Relaxed structures from a DFT study of interstitial H in amorphous InGaZnO4 of low density (5.53 g/cm³)

They can include metastable forms and reference structures, such as a clean host or a free molecule. Learned potentials proposed many of the starting structures, and made any amorphous part.

A periodic cell (24 Ga, 24 In, 96 O and 24 Zn atoms), relaxed in r2SCAN:
168
Lattice="12.9385 0 0 0 12.9385 0 0 0 12.9385" pbc="T T T"
O 4.777 5.029 0.042
O 9.256 11.596 0.05
O 10.332 4.294 0.165
O 0.975 8.223 0.266
Ga 7.493 11.087 0.288
O 9.453 7.37 0.403
Ga 3.137 0.522 0.546
O 4.034 9.967 0.485
O 2.122 5.322 0.747
O 1.312 0.056 0.88
Ga 9.416 0.33 0.935
O 5.683 2.122 0.881
O 7.432 4.985 0.948
Zn 0.697 1.846 0.962
O 2.78 2.366 1.111
O 12.757 3.489 1.202
O 5.609 7.65 1.205
O 11.264 0.17 1.406
In 12.794 11.494 1.406
Zn 10.499 8.497 1.483
In 4.035 6.295 1.552
Zn 6.128 3.772 1.704
O 1.676 10.257 1.728
O 4.282 12.64 1.679
O 7.215 10.19 1.871
O 7.766 12.862 1.878
In 10.828 3.538 2.043
Ga 0.791 4.869 2.025
In 8.509 6.281 2.15
O 11.616 9.798 2.086
O 12.781 6.408 2.402
In 1.008 8.25 2.359
In 5.883 0.826 2.527
Ga 6.301 8.75 2.539
In 3.626 10.792 2.468
O 9.68 1.922 2.621
Ga 3.252 3.145 2.768
O 4.578 4.51 2.82
O 2.874 7.406 2.787
O 9.268 4.598 3.136
O 10.173 7.325 3.16
Zn 10.941 0.331 3.334
O 1.683 3.886 3.338
Zn 7.761 11.498 3.311
O 6.826 2.703 3.433
O 7.41 7.523 3.404
O 5.072 9.65 3.618
O 4.245 1.898 3.682
O 11.872 4.3 3.702
O 12.511 11.762 3.686
Ga 8.615 2.986 3.752
Ga 11.501 6.138 3.79
Ga 11.885 10.034 3.936
O 0.194 8.738 4.162
O 3.435 11.88 4.271
O 6.3 12.689 4.398
Zn 9.06 8.422 4.525
O 9.582 12.505 4.513
Ga 3.205 0.716 4.649
O 1.491 1.286 4.643
O 8.023 10.13 4.626
In 0.245 3.007 4.711
Zn 3.152 7.094 4.683
In 5.509 3.776 4.777
O 11.764 1.393 4.873
Zn 6.895 6.763 5.297
O 5.06 7.239 5.317
O 10.654 9.751 5.264
O 7.164 4.872 5.428
O 1.661 6.196 5.418
Ga 4.755 9.04 5.375
O 8.825 2.398 5.543
O 2.931 8.941 5.476
Zn 4.924 11.784 5.529
In 0.204 12.728 5.486
O 11.613 6.526 5.573
Zn 0.387 7.578 5.681
Ga 9.204 11.051 5.668
In 7.164 0.96 5.815
O 3.739 3.746 5.814
In 10.225 0.843 6.225
O 8.414 7.553 6.158
O 3.983 0.61 6.378
O 6.185 2.576 6.536
Zn 2.369 4.913 6.473
O 12.784 3.882 6.563
O 1.501 11.536 6.575
O 5.125 10.272 6.765
O 11.476 11.977 6.792
O 8.429 12.628 6.812
In 8.102 3.902 7.027
Ga 11.678 5.355 6.96
O 0.277 8.808 7.158
In 2.2 9.732 7.206
In 11.449 9.881 7.359
O 9.17 10.19 7.44
O 0.586 0.964 7.465
In 4.236 2.6 7.48
O 10.086 4.746 7.693
Ga 8.816 8.327 7.723
In 2.461 12.912 7.777
Zn 12.49 2.565 7.917
O 10.872 1.473 8.121
O 2.493 4.176 8.204
O 10.627 8.064 8.197
O 12.734 5.979 8.369
Zn 8.146 11.508 8.394
O 8.145 2.399 8.649
O 2.449 8.292 8.678
Ga 4.961 10.436 8.699
In 12.218 12.688 8.727
Zn 0.641 7.69 8.778
O 3.26 11.218 8.794
O 7.702 4.992 8.934
O 3.264 1.44 8.984
O 6.263 11.67 9.011
Ga 1.034 4.853 9.121
O 5.178 3.432 9.164
O 7.789 8.071 9.189
O 12.258 10.641 9.239
O 4.694 6.356 9.423
Zn 6.55 6.612 9.385
Ga 9.527 4.985 9.463
Ga 6.886 3.212 9.735
O 0.152 3.325 9.693
Zn 3.77 4.73 9.75
In 9.585 1.424 9.854
Ga 3.642 7.767 9.935
Ga 10.948 8.01 9.995
O 4.919 9.161 10.009
O 8.597 12.432 10.051
O 0.999 12.891 10.064
O 2.009 5.92 10.254
In 1.666 1.921 10.404
O 11.08 0.107 10.539
O 10.091 3.495 10.508
O 12.717 8.213 10.51
Ga 6.801 12.541 10.538
O 6.352 1.441 10.618
Zn 4.466 1.806 10.587
O 9.943 6.477 10.556
Zn 2.649 11.844 10.633
O 10.072 9.352 10.926
Ga 0.02 10.058 10.872
O 3.131 3.281 11.036
In 8.37 8.217 11.303
O 1.802 10.284 11.325
Zn 10.159 11.354 11.298
O 7.187 3.95 11.419
O 6.67 6.96 11.487
O 3.297 0.477 11.645
Zn 12.643 0.031 11.727
In 11.941 3.609 11.664
O 3.323 7.825 11.826
O 12.425 5.593 11.909
O 0.16 1.91 11.977
In 1.305 6.584 12.048
O 7.135 9.675 12.047
In 5.308 8.715 12.246
O 12.231 11.125 12.23
Zn 8.803 3.47 12.34
Ga 6.455 5.381 12.347
O 6.444 12.317 12.303
O 8.851 1.54 12.526
Zn 10.683 6.154 12.461
Zn 6.871 1.319 12.609
Zn 3.243 3.854 12.812
Ga 2.379 9.418 12.846
